Relaxed crystal structures

Li2Cu2O3 (Cmcm), relaxed in r2SCAN:
{"group": "Cmcm", "cell": {"a": 3.28, "b": 5.212, "c": 15.976}, "sites": [["Li", "8f", 0, 0.3568, 0.1197], ["Cu", "4a", 0, 0, 0], ["Cu", "4c", 0, 0.9938, 0.25], ["O", "4c", 0, 0.3457, 0.25], ["O", "8f", 0, 0.3028, 0.5709]]}

Li2Cu2O3 (P2/m), relaxed in r2SCAN:
{"group": "P2/m", "cell": {"a": 2.92, "b": 3.781, "c": 6.51, "beta": 109.04}, "sites": [["Cu", "1a", 0, 0, 0], ["Cu", "1g", 0.5, 0, 0.5], ["O", "1h", 0.5, 0.5, 0.5], ["O", "2m", 0.6359, 0, 0.2085], ["Li", "2n", 0.8254, 0.5, 0.2974]]}

Li2Cu2O3 (P-1), relaxed in r2SCAN:
{"group": "P-1", "cell": {"a": 2.864, "b": 5.18, "c": 9.794, "alpha": 103.79, "beta": 98.03, "gamma": 102.36}, "sites": [["Cu", "1a", 0, 0, 0], ["Cu", "1h", 0.5, 0.5, 0.5], ["Cu", "2i", 0.0316, 0.8965, 0.3582], ["O", "2i", 0.6492, 0.2743, 0.0465], ["O", "2i", 0.4163, 0.618, 0.3173], ["O", "2i", 0.6357, 0.1634, 0.3883], ["Li", "2i", 0.3037, 0.548, 0.1056], ["Li", "2i", 0.783, 0.3456, 0.2529]]}

Li2Cu2O3 (C2/c), relaxed in r2SCAN:
{"group": "C2/c", "cell": {"a": 9.73, "b": 6.008, "c": 5.02, "beta": 109.59}, "sites": [["Cu", "8f", 0.1258, 0.1255, -0.0058], ["Li", "8f", 0.1495, 0.6477, 0.006], ["O", "4e", 0, 0.1067, 0.25], ["O", "8f", 0.2316, 0.3676, 0.2094]]}

Li2Cu2O3 (P21/m), relaxed in r2SCAN:
{"group": "P2_1/m", "cell": {"a": 2.93, "b": 3.795, "c": 12.559, "beta": 96.03}, "sites": [["Cu", "2e", 0.8223, 0.25, 0.1812], ["Cu", "2e", 0.1331, 0.25, 0.4273], ["O", "2e", 0.2841, 0.25, 0.0765], ["O", "2e", 0.357, 0.25, 0.2849], ["O", "2e", 0.9416, 0.25, 0.5709], ["Li", "2e", 0.5061, 0.75, 0.3316], ["Li", "2e", 0.262, 0.75, 0.0291]]}

Li2Cu2O3 (P-1), relaxed in r2SCAN:
{"group": "P-1", "cell": {"a": 2.869, "b": 5.153, "c": 47.859, "alpha": 88.1, "beta": 88.75, "gamma": 103.59}, "sites": [["Cu", "1a", 0, 0, 0], ["Cu", "2i", 0.8121, 0.6991, 0.0708], ["Cu", "2i", 0.6242, 0.3982, 0.1417], ["Cu", "2i", 0.4362, 0.0971, 0.2125], ["Cu", "2i", 0.2475, 0.7938, 0.2831], ["Cu", "2i", 0.0025, 0.4672, 0.3532], ["Cu", "2i", 0.3836, 0.9787, 0.3811], ["Cu", "2i", 0.7651, 0.489, 0.4107], ["Cu", "2i", 0.1726, 0.9949, 0.4404], ["Cu", "2i", 0.5843, 0.4978, 0.4702], ["Cu", "1b", 0, 0, 0.5], ["O", "2i", 0.613, 0.2436, 0.0099], ["O", "2i", 0.1991, 0.4556, 0.0609], ["O", "2i", 0.4251, 0.9427, 0.0808], ["O", "2i", 0.0113, 0.1547, 0.1318], ["O", "2i", 0.2372, 0.6418, 0.1516], ["O", "2i", 0.8232, 0.8534, 0.2026], ["O", "2i", 0.0493, 0.3409, 0.2224], ["O", "2i", 0.6336, 0.5492, 0.2736], ["O", "2i", 0.8616, 0.0393, 0.2927], ["O", "2i", 0.4131, 0.211, 0.346], ["O", "2i", 0.5914, 0.713, 0.3584], ["O", "2i", 0.1824, 0.2282, 0.4072], ["O", "2i", 0.3496, 0.7477, 0.4143], ["O", "2i", -0.0007, 0.2385, 0.4675], ["O", "2i", 0.1694, 0.757, 0.4729], ["Li", "2i", 0.2298, 0.4912, 0.0205], ["Li", "2i", 0.5823, 0.2079, 0.0503], ["Li", "2i", 0.0419, 0.1903, 0.0914], ["Li", "2i", 0.3944, 0.907, 0.1211], ["Li", "2i", 0.854, 0.8894, 0.1622], ["Li", "2i", 0.2065, 0.6061, 0.192], ["Li", "2i", 0.6657, 0.5877, 0.2331], ["Li", "2i", 0.0182, 0.3041, 0.2627], ["Li", "2i", 0.4726, 0.2792, 0.3041], ["Li", "2i", -0.1688, 0.983, 0.3326]]}

Li2Cu2O3 (C2), relaxed in r2SCAN:
{"group": "C2", "cell": {"a": 4.742, "b": 3.47, "c": 8.111, "beta": 106.15}, "sites": [["O", "2a", 0, 0, 0], ["Cu", "4c", 0.301, 0.3023, 0.1629], ["O", "4c", 0.6005, 0.6293, 0.3324], ["Li", "4c", 0.2592, 0.6483, 0.409]]}

Li2Cu2O3 (I4/mmm), relaxed in r2SCAN:
{"group": "I4/mmm", "cell": {"a": 4.073, "c": 7.579}, "sites": [["O", "2a", 0, 0, 0], ["Cu", "4c", 0, 0.5, 0], ["O", "4d", 0, 0.5, 0.25], ["Li", "4e", 0, 0, 0.2429]]}

Li2Cu2O3 (Pnnm), relaxed in r2SCAN:
{"group": "Pnnm", "cell": {"a": 8.809, "b": 8.049, "c": 3.808}, "sites": [["Cu", "4g", 0.1187, 0.1255, 0], ["Cu", "4g", 0.8764, 0.3817, 0], ["O", "4g", 0.0982, 0.8771, 0], ["O", "4g", 0.3349, 0.1197, 0], ["O", "4g", 0.1271, 0.3677, 0], ["Li", "4g", 0.6547, 0.6483, 0], ["Li", "4g", 0.6501, 0.1103, 0]]}

Li2Cu2O3 (Ama2), relaxed in r2SCAN:
{"group": "Ama2", "cell": {"a": 5.567, "b": 17.058, "c": 11.331}, "sites": [["Li", "4b", 0.25, 0.1264, 0], ["Li", "4b", 0.25, 0.1284, 0.2935], ["Li", "4b", 0.25, 0.1362, 0.5223], ["Li", "4b", 0.25, 0.1343, 0.7701], ["Li", "4b", 0.25, 0.3703, 0.504], ["Li", "4b", 0.25, 0.3678, 0.7879], ["Li", "8c", -0.0002, 0.2545, 0.3957], ["Cu", "4a", 0, 0, 0.1475], ["Cu", "4a", 0, 0, 0.4053], ["Cu", "4a", 0, 0, 0.6439], ["Cu", "4a", 0, 0, 0.8864], ["Cu", "4b", 0.25, 0.3867, 0.0187], ["Cu", "4b", 0.25, 0.3864, 0.2726], ["Cu", "8c", 0.0013, 0.2425, 0.1458], ["O", "4b", 0.25, 0.0711, 0.1477], ["O", "4b", 0.25, 0.2382, 0.0313], ["O", "4b", 0.25, 0.2395, 0.2608], ["O", "4b", 0.25, 0.2537, 0.7603], ["O", "4b", 0.25, 0.2554, 0.5312], ["O", "4b", 0.25, 0.4286, 0.6471], ["O", "8c", 0.0038, 0.3923, 0.3881], ["O", "8c", 0.0082, 0.3926, 0.9046], ["O", "8c", 0.0189, 0.3927, 0.1425]]}

Li2Cu2O3 (C2), relaxed in r2SCAN+U:
{"group": "C2", "cell": {"a": 17.042, "b": 11.33, "c": 5.581, "beta": 90.13}, "sites": [["Li", "4c", 0.1251, 0, 0.2543], ["Li", "4c", 0.1282, 0.0031, 0.7472], ["Li", "4c", 0.1292, 0.2939, 0.2537], ["Li", "4c", 0.133, 0.2876, 0.7482], ["Li", "4c", 0.1334, 0.7709, 0.2529], ["Li", "4c", 0.1368, 0.5216, 0.2529], ["Li", "4c", 0.2408, 0.8958, 0.0011], ["Li", "4c", 0.2423, 0.8953, 0.4997], ["Cu", "2a", 0, 0.1486, 0], ["Cu", "2a", 0, 0.4035, 0], ["Cu", "2a", 0, 0.6416, 0], ["Cu", "2a", 0, 0.887, 0], ["Cu", "2b", 0, 0.1487, 0.5], ["Cu", "2b", 0, 0.4051, 0.5], ["Cu", "2b", 0, 0.6417, 0.5], ["Cu", "2b", 0, 0.8848, 0.5], ["Cu", "4c", 0.1139, 0.5181, 0.7519], ["Cu", "4c", 0.1147, 0.7716, 0.7519], ["Cu", "4c", 0.2433, 0.1453, 0.0025], ["Cu", "4c", 0.2426, 0.1453, 0.5001], ["O", "4c", 0.0719, 0.1477, 0.7452], ["O", "4c", 0.0717, 0.149, 0.2558], ["O", "4c", 0.1082, 0.4048, 0.5115], ["O", "4c", 0.1082, 0.6387, 0.5201], ["O", "4c", 0.1082, 0.8873, 0.5028], ["O", "4c", 0.1093, 0.4036, 0.991], ["O", "4c", 0.1087, 0.6388, 0.9847], ["O", "4c", 0.1097, 0.8891, 0.9992], ["O", "4c", 0.2373, 0.0314, 0.2624], ["O", "4c", 0.2401, 0.2603, 0.2626], ["O", "4c", 0.2437, 0.0308, 0.7397], ["O", "4c", 0.2472, 0.2596, 0.7401]]}

Li2Cu2O3 (P-1), relaxed in r2SCAN+U:
{"group": "P-1", "cell": {"a": 2.867, "b": 5.169, "c": 47.618, "alpha": 87.16, "beta": 90.27, "gamma": 103.79}, "sites": [["Cu", "1a", 0, 0, 0], ["Cu", "2i", 0.8425, 0.6974, 0.0712], ["Cu", "2i", 0.685, 0.3945, 0.1423], ["Cu", "2i", 0.5272, 0.0912, 0.2134], ["Cu", "2i", 0.3684, 0.785, 0.2844], ["Cu", "2i", 0.1657, 0.4634, 0.355], ["Cu", "2i", 0.5277, 0.9756, 0.3828], ["Cu", "2i", 0.8821, 0.4867, 0.4117], ["Cu", "2i", 0.2529, 0.9923, 0.4412], ["Cu", "2i", 0.6262, 0.4966, 0.4706], ["Cu", "1b", 0, 0, 0.5], ["O", "2i", 0.6177, 0.2437, 0.0101], ["O", "2i", 0.2248, 0.4536, 0.0611], ["O", "2i", 0.4603, 0.9411, 0.0812], ["O", "2i", 0.0672, 0.1508, 0.1322], ["O", "2i", 0.3027, 0.6382, 0.1524], ["O", "2i", 0.9094, 0.8473, 0.2034], ["O", "2i", 0.1451, 0.3351, 0.2235], ["O", "2i", 0.7502, 0.5404, 0.2747], ["O", "2i", 0.9871, 0.0305, 0.2941], ["O", "2i", 0.5674, 0.209, 0.3469], ["O", "2i", 0.7597, 0.7111, 0.3612], ["O", "2i", 0.2934, 0.2247, 0.4069], ["O", "2i", 0.4722, 0.7453, 0.4169], ["O", "2i", 0.0359, 0.2369, 0.4663], ["O", "2i", 0.2164, 0.7561, 0.4749], ["Li", "2i", 0.2378, 0.4882, 0.0205], ["Li", "2i", 0.6048, 0.2091, 0.0507], ["Li", "2i", 0.0803, 0.1855, 0.0917], ["Li", "2i", 0.4473, 0.9063, 0.1218], ["Li", "2i", 0.9227, 0.8826, 0.1628], ["Li", "2i", 0.2896, 0.6032, 0.193], ["Li", "2i", 0.7646, 0.5786, 0.234], ["Li", "2i", 0.1314, 0.2984, 0.264], ["Li", "2i", 0.602, 0.2678, 0.3052], ["Li", "2i", -0.0263, 0.9797, 0.3344]]}
